Relaxed crystal structures

ThZrN2 (R-3m), relaxed in r2SCAN:
{"group": "R-3m", "cell": {"a": 3.369, "c": 17.511}, "sites": [["Th", "3a", 0, 0, 0], ["Zr", "3b", 0, 0, 0.5], ["N", "6c", 0, 0, 0.2366]]}

AcZrN2 (R-3m), relaxed in r2SCAN:
{"group": "R-3m", "cell": {"a": 3.437, "c": 18.214}, "sites": [["Ac", "3a", 0, 0, 0], ["Zr", "3b", 0, 0, 0.5], ["N", "6c", 0, 0, 0.2321]]}

AcN (Fm-3m), relaxed in r2SCAN:
{"group": "Fm-3m", "cell": {"a": 5.533}, "sites": [["Ac", "4a", 0, 0, 0], ["N", "4b", 0.5, 0.5, 0.5]]}

AcZrN2 (P4/nmm), relaxed in r2SCAN:
{"group": "P4/nmm", "origin": 2, "cell": {"a": 4.043, "c": 8.549}, "sites": [["Ac", "2c", 0.25, 0.25, 0.8592], ["Zr", "2c", 0.25, 0.25, 0.4065], ["N", "2c", 0.25, 0.25, 0.1637], ["N", "2b", 0.75, 0.25, 0.5]]}

LaZrN2 (P4/nmm), relaxed in r2SCAN:
{"group": "P4/nmm", "origin": 2, "cell": {"a": 3.957, "c": 8.499}, "sites": [["La", "2c", 0.25, 0.25, 0.868], ["Zr", "2c", 0.25, 0.25, 0.4008], ["N", "2c", 0.25, 0.25, 0.1552], ["N", "2b", 0.75, 0.25, 0.5]]}

LaZrN2 (I41/amd), relaxed in r2SCAN:
{"group": "I4_1/amd", "origin": 1, "cell": {"a": 4.959, "c": 9.774}, "sites": [["La", "4a", 0, 0, 0], ["Zr", "4b", 0, 0, 0.5], ["N", "8e", 0, 0, 0.2718]]}
